Relaxed structures from a DFT study of Ti at the coincidence interface of Mo(110) with O-terminated α-quartz SiO2(0001)

They can include metastable forms and reference structures, such as a clean host or a free molecule. Learned potentials proposed many of the starting structures, and made any amorphous part.

A slab (Mo101O72Si30, net moment 2.1 μB), relaxed in r2SCAN with the first 35 atoms held:
203
Lattice="-5.4572 7.7176 0 -11.8239 -5.1451 0 0 0 35.64" pbc="T T F"
Si -12.531 -2.792 15.338
Si -7.523 -2.19 15.453
Si -14.877 1.474 15.468
Si -10.098 1.715 15.466
Si -5.642 1.717 15.479
Si -8.305 5.784 15.452
O -11.284 -2.181 16.149
O -13.486 1.748 16.289
O -7.02 1.66 16.337
O -9.639 5.588 16.342
O -8.462 -3.113 16.423
O -1.855 1.932 16.425
O -6.837 -1.115 16.478
O -10.925 0.724 16.47
O -9.459 2.805 16.505
O -16.039 1.476 16.639
O -4.506 1.902 16.625
O -7.241 6.363 16.605
Mo -7.851 2.904 17.947
Mo -13.236 3.101 17.922
Mo -7.103 0.399 17.982
Mo -1.542 0.508 18.017
Mo -12.432 0.595 17.952
Mo -11.426 -2.147 18.101
Mo -5.852 -2.061 18.081
Mo -5.995 5.548 18.121
Mo -8.857 -2.112 18.238
Mo -9.684 0.322 18.194
Mo -16.141 3.01 18.227
Mo -5.123 3.145 18.238
Mo -2.332 3.076 18.17
Mo -10.656 3.222 18.189
Mo -8.697 5.745 18.187
Mo -15.092 0.411 18.263
Mo -4.177 0.569 18.258
O -14.192 -1.007 6.545
O -9.212 -0.646 6.645
O -6.92 4.503 6.573
O -11.589 3.461 6.669
O -12.024 -4.538 7.087
O -3.497 1.189 7.108
O -4.456 -1.461 7.294
O -7.857 1.364 7.368
O -9.968 -3.284 7.653
O -5.751 -1.85 7.843
O -8.292 2.68 7.772
Si -14.187 -1.605 8.037
Si -8.887 0.194 7.994
Si -6.986 3.712 7.978
Si -3.91 -0.092 8.097
Si -11.584 4.256 8.079
Si -10.9 -4.458 8.246
O -3.178 2.081 8.25
O -5.66 2.911 8.406
O -15.563 1.883 8.574
O -12.749 -1.931 8.707
O -7.549 -3.229 8.841
O -10.129 0.883 8.753
O -2.6 -0.578 8.912
O -8.131 -0.668 9.119
O -14.839 -0.551 9.092
O -5.032 0.41 9.143
O -10.708 3.4 9.136
O -7.373 4.615 9.258
Si -5.455 1.883 9.635
O -11.62 -4.09 9.685
Si -15.317 0.835 9.759
Si -7.868 -2.045 9.89
Si -10.466 1.984 9.87
Si -8.023 5.905 9.944
Si -12.466 -2.771 10.049
O -6.904 1.718 10.317
O -9.509 5.499 10.408
O -4.836 5.611 10.593
O -11.767 1.486 10.678
O -9.136 -2.399 10.819
O -4.528 2.45 10.831
O -6.628 -1.883 10.91
O -14.325 1.513 10.863
O -1.961 1.934 10.883
O -9.332 2.148 11.014
O -11.671 -1.787 11.064
O -7.223 6.358 11.277
Si -5.17 -2.039 11.531
Si -7.846 1.935 11.571
Si -12.972 1.637 11.716
Si -10.284 -1.942 11.841
Si -3.223 2.399 11.751
Si -5.719 6.157 11.81
O -4.846 -0.695 12.353
O -16.91 2.37 12.382
O -3.024 3.867 12.407
O -7.694 0.636 12.539
O -7.449 3.22 12.476
O -9.995 -0.536 12.599
O -12.8 3.038 12.558
O -10.574 4.423 12.565
O -12.976 0.495 12.872
O -10.382 -3.045 13.01
O -3.413 1.39 13.01
O -5.777 5.15 13.086
Si -13.924 -0.613 13.539
Si -8.726 -0.131 13.5
Si -4.134 0.067 13.548
Si -11.593 3.589 13.493
Si -10.918 -4.432 13.568
Si -6.657 3.943 13.663
O -13.028 -1.74 14.249
O -8.178 -1.48 14.183
O -10.896 2.328 14.226
O -3.021 -0.826 14.311
O -15.153 2.617 14.392
O -5.656 2.964 14.469
O -12.123 -4.179 14.621
O -5.297 0.398 14.642
O -14.832 0.046 14.726
O -8.982 0.815 14.774
O -7.723 4.448 14.791
O -11.947 4.509 14.774
Mo -11.515 1.796 20.226
Mo -8.726 1.765 20.245
Mo -12.398 -3.367 20.341
Mo -9.656 -3.391 20.313
Mo -13.25 -0.812 20.318
Mo -10.595 -0.781 20.331
Mo -7.818 -0.83 20.333
Mo -5.132 -0.786 20.291
Mo -14.177 1.759 20.282
Mo -6.05 1.795 20.289
Mo -3.265 1.77 20.311
Mo -9.641 4.336 20.303
Mo -12.406 4.379 20.337
Mo -6.947 4.356 20.296
Mo -4.183 4.353 20.349
Mo -5.144 6.934 20.295
Mo -2.355 -0.797 20.371
Mo -8.76 -2.07 22.546
Mo -6.011 -2.094 22.535
Mo -15.112 0.493 22.544
Mo -12.376 0.493 22.548
Mo -9.671 0.498 22.515
Mo -6.934 0.483 22.537
Mo -5.111 3.047 22.549
Mo -13.287 3.06 22.535
Mo -10.553 3.055 22.524
Mo -7.842 3.055 22.535
Mo -8.756 5.638 22.541
Mo -11.47 -2.101 22.568
Mo -4.206 0.488 22.555
Mo -1.474 0.487 22.556
Mo -16.018 3.053 22.554
Mo -2.374 3.068 22.562
Mo -6.017 5.62 22.565
Mo -12.382 -3.369 24.795
Mo -9.651 -3.38 24.785
Mo -13.297 -0.801 24.773
Mo -10.564 -0.802 24.788
Mo -7.84 -0.796 24.756
Mo -5.106 -0.798 24.77
Mo -2.378 -0.791 24.793
Mo -14.205 1.772 24.778
Mo -11.474 1.769 24.76
Mo -8.748 1.774 24.758
Mo -6.02 1.779 24.761
Mo -3.289 1.774 24.785
Mo -12.387 4.343 24.751
Mo -9.657 4.345 24.762
Mo -4.194 4.344 24.788
Mo -6.932 4.353 24.761
Mo -5.104 6.923 24.781
Mo -11.485 -2.086 27.034
Mo -8.74 -2.1 27.014
Mo -6.022 -2.081 27
Mo -15.112 0.486 26.991
Mo -12.391 0.491 27.007
Mo -9.667 0.477 27.02
Mo -6.926 0.487 27.004
Mo -4.207 0.503 27.016
Mo -1.46 0.49 27.039
Mo -7.835 3.049 27.009
Mo -2.358 3.046 27.044
Mo -16.042 3.074 27.041
Mo -13.287 3.05 27
Mo -10.57 3.073 27.007
Mo -5.115 3.072 26.998
Mo -8.736 5.642 27.024
Mo -6.011 5.631 27.011
Mo -9.583 -3.34 29.094
Mo -10.545 -0.769 29.086
Mo -7.797 -0.765 29.13
Mo -5.153 -0.833 29.133
Mo -2.402 -0.822 29.086
Mo -13.318 -0.7 29.107
Mo -3.362 1.75 29.099
Mo -14.166 1.759 29.134
Mo -11.471 1.818 29.134
Mo -8.749 1.771 29.134
Mo -6.004 1.771 29.139
Mo -12.399 4.349 29.139
Mo -6.93 4.301 29.138
Mo -9.655 4.351 29.133
Mo -4.233 4.364 29.136
Mo -5.084 6.822 29.106

A slab (Mo100O72Si30Ti, net moment 3.5 μB), relaxed in r2SCAN with the first 35 atoms held:
203
Lattice="-5.4572 7.7176 0 -11.8239 -5.1451 0 0 0 35.64" pbc="T T F"
Si -12.531 -2.792 15.338
Si -7.523 -2.19 15.453
Si -14.877 1.474 15.468
Si -10.098 1.715 15.466
Si -5.642 1.717 15.479
Si -8.305 5.784 15.452
O -11.284 -2.181 16.149
O -13.486 1.748 16.289
O -7.02 1.66 16.337
O -9.639 5.588 16.342
O -8.462 -3.113 16.423
O -1.855 1.932 16.425
O -6.837 -1.115 16.478
O -10.925 0.724 16.47
O -9.459 2.805 16.505
O -16.039 1.476 16.639
O -4.506 1.902 16.625
O -7.241 6.363 16.605
Mo -7.851 2.904 17.947
Mo -13.236 3.101 17.922
Mo -7.103 0.399 17.982
Mo -1.542 0.508 18.017
Mo -12.432 0.595 17.952
Mo -11.426 -2.147 18.101
Mo -5.852 -2.061 18.081
Mo -5.995 5.548 18.121
Mo -8.857 -2.112 18.238
Mo -9.684 0.322 18.194
Mo -16.141 3.01 18.227
Mo -5.123 3.145 18.238
Mo -2.332 3.076 18.17
Mo -10.656 3.222 18.189
Mo -8.697 5.745 18.187
Mo -15.092 0.411 18.263
Mo -4.177 0.569 18.258
O -3.886 0.286 6.491
O -6.861 4.258 6.543
O -13.826 -0.553 6.609
O -9.391 -0.783 6.689
O -11.233 -4.002 6.814
O -12.018 2.921 6.923
O -3.335 3.765 7.006
O -8.008 1.276 7.314
O -9.923 -3.285 7.419
O -9.958 5.659 7.542
O -5.911 -2.204 7.77
Si -3.975 -0.499 7.883
Si -8.973 0.087 7.99
O -8.261 2.531 7.994
Si -6.904 3.515 7.965
Si -13.983 -1.16 8.094
Si -11.824 3.932 8.133
Si -10.67 -4.452 8.261
O -5.565 2.691 8.345
O -15.461 1.845 8.548
O -2.563 -0.824 8.641
O -13.085 -2.359 8.651
O -10.206 0.738 8.815
O -4.871 0.251 9.015
O -13.184 4.334 8.969
O -8.112 -0.749 9.072
O -10.795 3.3 9.224
O -7.203 4.451 9.263
O -14.233 -0.26 9.405
O -11.475 -4.101 9.623
Si -5.307 1.69 9.577
Si -7.911 5.781 9.809
Si -7.826 -2.079 9.921
Si -15.126 0.991 9.876
Si -10.45 1.889 9.912
Si -12.44 -2.868 10.035
O -9.356 5.406 10.409
O -6.641 1.544 10.456
O -4.191 2.333 10.564
O -4.633 5.591 10.605
O -6.486 -1.937 10.8
O -11.576 -1.733 10.807
O -11.698 1.452 10.846
O -14.295 1.87 10.946
O -9.185 2.037 10.906
O -9.026 -2.302 10.969
O -1.721 1.794 11.104
O -7.073 6.387 11.056
Si -5.057 -2.097 11.481
Si -7.754 1.779 11.565
Si -3.105 2.328 11.739
Si -5.654 6.102 11.741
Si -10.323 -1.904 11.81
Si -12.939 1.744 11.808
O -4.793 -0.741 12.315
O -16.899 2.284 12.415
O -2.979 3.819 12.371
O -7.729 0.448 12.498
O -7.443 3.041 12.531
O -10.475 4.389 12.547
O -12.765 3.137 12.632
O -10.126 -0.535 12.661
O -10.543 -3.06 12.905
O -13.062 0.55 12.896
O -3.479 1.389 12.996
O -5.821 5.045 12.953
Si -13.953 -0.615 13.542
Si -8.8 -0.183 13.512
Si -4.159 0.045 13.539
Si -11.521 3.65 13.52
Si -10.945 -4.451 13.559
Si -6.674 3.887 13.647
O -8.305 -1.535 14.227
O -13.037 -1.719 14.263
O -3.034 -0.809 14.323
O -10.913 2.356 14.258
O -15.162 2.643 14.402
O -5.64 2.99 14.502
O -12.146 -4.182 14.613
O -5.335 0.402 14.609
O -14.885 0.047 14.709
O -8.981 0.842 14.735
O -7.734 4.464 14.744
O -11.862 4.625 14.755
Mo -11.516 1.796 20.227
Mo -8.726 1.765 20.245
Mo -12.398 -3.367 20.338
Mo -9.656 -3.392 20.313
Mo -13.249 -0.811 20.317
Mo -10.596 -0.78 20.329
Mo -7.819 -0.831 20.331
Mo -5.132 -0.784 20.289
Mo -14.177 1.759 20.283
Mo -6.052 1.794 20.286
Mo -3.265 1.772 20.312
Mo -9.641 4.336 20.303
Mo -12.405 4.381 20.334
Mo -6.946 4.356 20.297
Mo -4.184 4.353 20.35
Mo -5.145 6.934 20.295
Mo -2.355 -0.797 20.37
Mo -8.76 -2.07 22.545
Mo -6.013 -2.095 22.535
Mo -15.113 0.493 22.544
Mo -12.375 0.491 22.548
Mo -9.672 0.498 22.514
Mo -6.933 0.485 22.537
Mo -13.288 3.058 22.54
Mo -10.555 3.055 22.525
Mo -7.841 3.055 22.537
Mo -8.756 5.638 22.541
Mo -11.469 -2.101 22.567
Mo -4.207 0.49 22.554
Mo -1.474 0.488 22.554
Mo -16.02 3.054 22.551
Mo -5.109 3.051 22.555
Mo -2.372 3.068 22.559
Mo -6.018 5.622 22.565
Mo -12.382 -3.369 24.788
Mo -9.651 -3.379 24.782
Mo -13.299 -0.802 24.776
Mo -10.563 -0.805 24.787
Mo -7.845 -0.796 24.758
Mo -5.102 -0.798 24.771
Mo -2.379 -0.788 24.791
Mo -14.205 1.777 24.765
Mo -11.473 1.77 24.759
Mo -8.75 1.774 24.758
Mo -6.022 1.776 24.762
Mo -3.29 1.774 24.783
Mo -12.386 4.347 24.751
Mo -9.655 4.346 24.763
Mo -4.196 4.339 24.774
Mo -6.934 4.353 24.76
Mo -5.103 6.925 24.784
Mo -11.479 -2.095 27.036
Mo -8.74 -2.098 27.013
Mo -6.021 -2.08 26.998
Ti -15.113 0.487 26.981
Mo -12.388 0.498 27
Mo -9.682 0.474 27.021
Mo -6.928 0.487 27.003
Mo -4.207 0.502 27.015
Mo -1.467 0.5 27.042
Mo -13.293 3.046 26.995
Mo -7.839 3.042 27.009
Mo -2.357 3.037 27.038
Mo -16.044 3.084 27.035
Mo -10.568 3.08 27.007
Mo -5.111 3.077 26.993
Mo -8.723 5.646 27.026
Mo -6.015 5.625 27.004
Mo -9.577 -3.351 29.103
Mo -10.545 -0.775 29.089
Mo -7.805 -0.768 29.124
Mo -5.145 -0.829 29.127
Mo -2.403 -0.814 29.09
Mo -13.333 -0.69 29.085
Mo -14.158 1.777 29.142
Mo -11.484 1.823 29.137
Mo -8.758 1.774 29.132
Mo -6.004 1.766 29.136
Mo -3.37 1.763 29.107
Mo -9.647 4.35 29.131
Mo -6.917 4.298 29.14
Mo -4.241 4.347 29.144
Mo -12.399 4.355 29.138
Mo -5.069 6.814 29.085

A slab (Mo100O72Si30Ti, net moment 3.5 μB), relaxed in r2SCAN with the first 35 atoms held:
203
Lattice="-5.4572 7.7176 0 -11.8239 -5.1451 0 0 0 35.64" pbc="T T F"
Si -12.531 -2.792 15.338
Si -7.523 -2.19 15.453
Si -14.877 1.474 15.468
Si -10.098 1.715 15.466
Si -5.642 1.717 15.479
Si -8.305 5.784 15.452
O -11.284 -2.181 16.149
O -13.486 1.748 16.289
O -7.02 1.66 16.337
O -9.639 5.588 16.342
O -8.462 -3.113 16.423
O -1.855 1.932 16.425
O -6.837 -1.115 16.478
O -10.925 0.724 16.47
O -9.459 2.805 16.505
O -16.039 1.476 16.639
O -4.506 1.902 16.625
O -7.241 6.363 16.605
Mo -7.851 2.904 17.947
Mo -13.236 3.101 17.922
Mo -7.103 0.399 17.982
Mo -1.542 0.508 18.017
Mo -12.432 0.595 17.952
Mo -11.426 -2.147 18.101
Mo -5.852 -2.061 18.081
Mo -5.995 5.548 18.121
Mo -8.857 -2.112 18.238
Mo -9.684 0.322 18.194
Mo -16.141 3.01 18.227
Mo -5.123 3.145 18.238
Mo -2.332 3.076 18.17
Mo -10.656 3.222 18.189
Mo -8.697 5.745 18.187
Mo -15.092 0.411 18.263
Mo -4.177 0.569 18.258
O -3.885 0.287 6.49
O -6.861 4.259 6.543
O -13.827 -0.553 6.609
O -9.39 -0.784 6.69
O -11.235 -4.004 6.813
O -12.02 2.922 6.923
O -3.336 3.764 7.006
O -8.007 1.276 7.314
O -9.924 -3.286 7.417
O -9.959 5.661 7.539
O -5.912 -2.203 7.77
Si -3.975 -0.499 7.882
Si -8.973 0.087 7.99
O -8.26 2.531 7.993
Si -6.903 3.516 7.964
Si -13.983 -1.16 8.094
Si -11.824 3.933 8.133
Si -10.67 -4.452 8.261
O -5.565 2.691 8.345
O -15.461 1.845 8.548
O -2.564 -0.824 8.64
O -13.085 -2.359 8.651
O -10.207 0.739 8.814
O -4.872 0.251 9.014
O -13.184 4.335 8.969
O -8.113 -0.749 9.073
O -10.795 3.3 9.223
O -7.203 4.451 9.262
O -14.232 -0.26 9.405
O -11.475 -4.101 9.623
Si -5.306 1.69 9.577
Si -7.911 5.781 9.808
Si -7.826 -2.079 9.921
Si -15.126 0.991 9.876
Si -10.45 1.889 9.911
Si -12.439 -2.867 10.034
O -9.356 5.406 10.409
O -6.64 1.544 10.456
O -4.19 2.333 10.562
O -4.633 5.591 10.605
O -6.486 -1.937 10.799
O -11.575 -1.733 10.806
O -11.698 1.453 10.846
O -14.295 1.87 10.946
O -9.184 2.037 10.904
O -9.025 -2.302 10.971
O -1.72 1.794 11.105
O -7.073 6.388 11.055
Si -5.056 -2.097 11.48
Si -7.754 1.778 11.565
Si -3.104 2.328 11.738
Si -5.654 6.102 11.74
Si -10.323 -1.904 11.81
Si -12.939 1.744 11.807
O -4.793 -0.741 12.315
O -16.899 2.283 12.415
O -2.979 3.819 12.371
O -7.729 0.448 12.497
O -7.445 3.04 12.532
O -10.475 4.388 12.546
O -12.765 3.136 12.632
O -10.127 -0.535 12.661
O -10.544 -3.06 12.905
O -13.061 0.549 12.896
O -3.479 1.389 12.996
O -5.821 5.045 12.952
Si -13.953 -0.615 13.542
Si -8.8 -0.183 13.512
Si -4.159 0.045 13.539
Si -11.521 3.65 13.52
Si -10.945 -4.451 13.56
Si -6.674 3.886 13.647
O -8.306 -1.534 14.227
O -13.037 -1.719 14.263
O -3.034 -0.809 14.323
O -10.913 2.356 14.258
O -15.162 2.643 14.402
O -5.64 2.99 14.502
O -12.146 -4.183 14.613
O -5.335 0.402 14.609
O -14.885 0.048 14.709
O -8.981 0.843 14.734
O -7.734 4.464 14.745
O -11.862 4.626 14.754
Mo -11.515 1.797 20.225
Mo -8.726 1.765 20.244
Mo -12.398 -3.367 20.34
Mo -9.656 -3.392 20.311
Mo -13.249 -0.811 20.318
Mo -10.594 -0.781 20.331
Mo -7.819 -0.83 20.334
Mo -5.131 -0.785 20.29
Mo -14.177 1.76 20.282
Mo -6.049 1.795 20.29
Mo -3.265 1.77 20.312
Mo -9.641 4.336 20.301
Mo -12.406 4.38 20.337
Mo -6.946 4.355 20.297
Mo -4.182 4.354 20.348
Mo -5.144 6.933 20.294
Mo -2.355 -0.796 20.371
Mo -6.009 -2.094 22.532
Mo -15.113 0.492 22.545
Mo -12.375 0.493 22.548
Mo -9.673 0.5 22.513
Mo -6.933 0.483 22.535
Mo -13.287 3.062 22.535
Mo -10.553 3.055 22.522
Mo -7.843 3.056 22.533
Mo -8.755 5.638 22.54
Mo -11.468 -2.1 22.569
Mo -8.758 -2.067 22.55
Mo -4.204 0.487 22.556
Mo -1.473 0.487 22.556
Mo -5.111 3.045 22.553
Mo -16.016 3.055 22.555
Mo -2.375 3.068 22.564
Mo -6.015 5.62 22.566
Mo -7.841 -0.8 24.743
Mo -12.385 4.344 24.748
Mo -12.383 -3.369 24.797
Mo -9.651 -3.381 24.785
Mo -13.294 -0.799 24.775
Mo -10.565 -0.803 24.787
Mo -5.105 -0.797 24.773
Mo -2.374 -0.795 24.792
Mo -14.201 1.772 24.781
Mo -11.475 1.773 24.757
Mo -8.747 1.776 24.761
Mo -6.02 1.782 24.751
Mo -3.287 1.776 24.785
Mo -9.656 4.346 24.756
Mo -4.193 4.345 24.79
Mo -6.931 4.354 24.759
Mo -5.106 6.924 24.783
Mo -11.486 -2.091 27.034
Mo -8.732 -2.09 27.008
Mo -6.022 -2.088 26.995
Mo -15.111 0.487 26.99
Mo -12.378 0.496 27.009
Mo -9.67 0.476 27.014
Ti -6.927 0.489 26.985
Mo -4.197 0.508 27.011
Mo -1.473 0.485 27.042
Mo -13.288 3.05 26.999
Mo -16.04 3.075 27.038
Mo -10.572 3.085 27.012
Mo -7.836 3.061 27.004
Mo -5.12 3.063 26.996
Mo -2.355 3.054 27.044
Mo -8.732 5.632 27.028
Mo -6.008 5.632 27.011
Mo -9.58 -3.342 29.09
Mo -10.529 -0.774 29.088
Mo -7.808 -0.777 29.146
Mo -5.165 -0.819 29.107
Mo -2.404 -0.827 29.09
Mo -13.309 -0.698 29.101
Mo -14.159 1.765 29.132
Mo -11.47 1.828 29.134
Mo -8.732 1.764 29.11
Mo -3.372 1.76 29.101
Mo -6.922 4.297 29.14
Mo -12.407 4.366 29.145
Mo -9.652 4.352 29.141
Mo -4.23 4.365 29.137
Mo -5.086 6.82 29.101
Mo -5.992 1.781 29.155

A slab (Mo100O72Si30Ti, net moment 3.5 μB), relaxed in r2SCAN with the first 35 atoms held:
203
Lattice="-5.4572 7.7176 0 -11.8239 -5.1451 0 0 0 35.64" pbc="T T F"
Si -12.531 -2.792 15.338
Si -7.523 -2.19 15.453
Si -14.877 1.474 15.468
Si -10.098 1.715 15.466
Si -5.642 1.717 15.479
Si -8.305 5.784 15.452
O -11.284 -2.181 16.149
O -13.486 1.748 16.289
O -7.02 1.66 16.337
O -9.639 5.588 16.342
O -8.462 -3.113 16.423
O -1.855 1.932 16.425
O -6.837 -1.115 16.478
O -10.925 0.724 16.47
O -9.459 2.805 16.505
O -16.039 1.476 16.639
O -4.506 1.902 16.625
O -7.241 6.363 16.605
Mo -7.851 2.904 17.947
Mo -13.236 3.101 17.922
Mo -7.103 0.399 17.982
Mo -1.542 0.508 18.017
Mo -12.432 0.595 17.952
Mo -11.426 -2.147 18.101
Mo -5.852 -2.061 18.081
Mo -5.995 5.548 18.121
Mo -8.857 -2.112 18.238
Mo -9.684 0.322 18.194
Mo -16.141 3.01 18.227
Mo -5.123 3.145 18.238
Mo -2.332 3.076 18.17
Mo -10.656 3.222 18.189
Mo -8.697 5.745 18.187
Mo -15.092 0.411 18.263
Mo -4.177 0.569 18.258
O -3.887 0.283 6.489
O -6.859 4.26 6.543
O -13.825 -0.552 6.608
O -9.393 -0.781 6.69
O -11.232 -4.002 6.814
O -12.02 2.917 6.925
O -3.334 3.763 7.004
O -8.003 1.274 7.316
O -9.921 -3.287 7.416
O -9.958 5.657 7.544
O -5.911 -2.206 7.768
Si -3.975 -0.5 7.882
Si -8.971 0.088 7.991
O -8.26 2.531 7.991
Si -6.903 3.516 7.964
Si -13.982 -1.16 8.093
Si -11.825 3.931 8.133
Si -10.668 -4.452 8.261
O -5.564 2.691 8.344
O -15.461 1.845 8.548
O -13.082 -2.358 8.65
O -2.563 -0.824 8.641
O -10.205 0.738 8.815
O -4.871 0.251 9.014
O -13.184 4.333 8.97
O -8.112 -0.751 9.072
O -10.795 3.3 9.224
O -7.203 4.451 9.262
O -14.232 -0.261 9.404
O -11.473 -4.1 9.623
Si -5.307 1.69 9.576
Si -7.91 5.78 9.808
Si -7.825 -2.081 9.921
Si -15.125 0.99 9.876
Si -10.449 1.889 9.912
Si -12.439 -2.867 10.034
O -9.355 5.405 10.41
O -6.64 1.544 10.455
O -4.191 2.333 10.563
O -4.631 5.591 10.606
O -6.485 -1.938 10.799
O -11.575 -1.733 10.807
O -11.696 1.45 10.847
O -14.293 1.87 10.944
O -9.184 2.037 10.905
O -9.025 -2.301 10.97
O -1.721 1.794 11.103
O -7.071 6.388 11.054
Si -5.055 -2.097 11.48
Si -7.753 1.779 11.565
Si -3.104 2.328 11.738
Si -5.653 6.102 11.741
Si -10.323 -1.904 11.811
Si -12.938 1.744 11.807
O -4.792 -0.741 12.314
O -16.898 2.284 12.415
O -2.979 3.819 12.37
O -7.729 0.448 12.497
O -7.442 3.041 12.531
O -10.475 4.389 12.547
O -12.764 3.136 12.631
O -10.126 -0.534 12.662
O -10.542 -3.06 12.905
O -13.062 0.55 12.896
O -3.478 1.389 12.996
O -5.821 5.046 12.953
Si -13.954 -0.615 13.541
Si -8.799 -0.183 13.512
Si -4.158 0.046 13.539
Si -11.521 3.65 13.52
Si -10.945 -4.451 13.56
Si -6.674 3.887 13.647
O -8.305 -1.534 14.227
O -13.037 -1.719 14.263
O -3.034 -0.809 14.323
O -10.913 2.356 14.258
O -15.162 2.643 14.403
O -5.639 2.991 14.503
O -12.146 -4.182 14.612
O -5.335 0.403 14.608
O -14.885 0.048 14.709
O -8.981 0.843 14.735
O -7.734 4.464 14.744
O -11.863 4.625 14.754
Mo -11.516 1.795 20.224
Mo -8.727 1.766 20.245
Mo -12.397 -3.367 20.338
Mo -9.656 -3.391 20.313
Mo -13.249 -0.812 20.317
Mo -10.595 -0.781 20.33
Mo -7.819 -0.831 20.332
Mo -5.132 -0.786 20.29
Mo -14.177 1.759 20.282
Mo -6.051 1.795 20.287
Mo -3.264 1.768 20.312
Mo -9.642 4.335 20.304
Mo -12.406 4.378 20.338
Mo -6.947 4.356 20.295
Mo -4.183 4.353 20.348
Mo -5.145 6.934 20.296
Mo -2.355 -0.797 20.372
Mo -8.761 -2.07 22.546
Mo -6.014 -2.093 22.534
Mo -15.112 0.492 22.544
Mo -9.673 0.499 22.516
Mo -6.935 0.483 22.535
Mo -5.11 3.047 22.547
Mo -13.286 3.06 22.537
Mo -10.553 3.057 22.528
Mo -7.841 3.055 22.533
Mo -8.756 5.637 22.541
Mo -11.471 -2.101 22.57
Mo -12.375 0.493 22.55
Mo -4.209 0.489 22.551
Mo -1.474 0.485 22.561
Mo -16.019 3.053 22.556
Mo -2.373 3.067 22.561
Mo -6.014 5.617 22.562
Mo -12.38 -3.367 24.798
Mo -9.65 -3.379 24.787
Mo -13.3 -0.801 24.776
Mo -10.561 -0.803 24.791
Mo -7.842 -0.793 24.755
Mo -5.106 -0.797 24.772
Mo -2.376 -0.789 24.772
Mo -14.208 1.771 24.781
Mo -11.475 1.767 24.763
Mo -8.749 1.773 24.756
Mo -6.022 1.78 24.755
Mo -3.289 1.774 24.782
Mo -12.388 4.343 24.751
Mo -9.659 4.34 24.751
Mo -4.191 4.34 24.784
Mo -6.931 4.352 24.763
Mo -5.103 6.924 24.779
Mo -11.486 -2.086 27.036
Mo -8.728 -2.096 27.017
Mo -6.026 -2.086 26.994
Mo -15.126 0.483 26.994
Mo -12.392 0.491 27.008
Mo -9.668 0.477 27.022
Mo -6.93 0.498 27.009
Mo -4.206 0.511 27.006
Mo -1.473 0.477 27.034
Mo -13.291 3.045 27.002
Mo -7.836 3.041 27.003
Mo -2.358 3.048 27.045
Mo -16.04 3.081 27.044
Mo -10.562 3.08 27.007
Mo -5.109 3.061 27.002
Ti -8.735 5.642 27.002
Mo -6.004 5.634 27.002
Mo -9.575 -3.336 29.096
Mo -10.537 -0.768 29.087
Mo -7.8 -0.757 29.132
Mo -5.125 -0.842 29.103
Mo -2.39 -0.803 29.105
Mo -13.325 -0.695 29.107
Mo -3.343 1.737 29.104
Mo -14.173 1.76 29.132
Mo -11.47 1.819 29.136
Mo -8.755 1.779 29.14
Mo -5.999 1.769 29.14
Mo -12.388 4.347 29.141
Mo -6.946 4.314 29.113
Mo -4.232 4.359 29.133
Mo -5.103 6.835 29.106
Mo -9.657 4.34 29.15
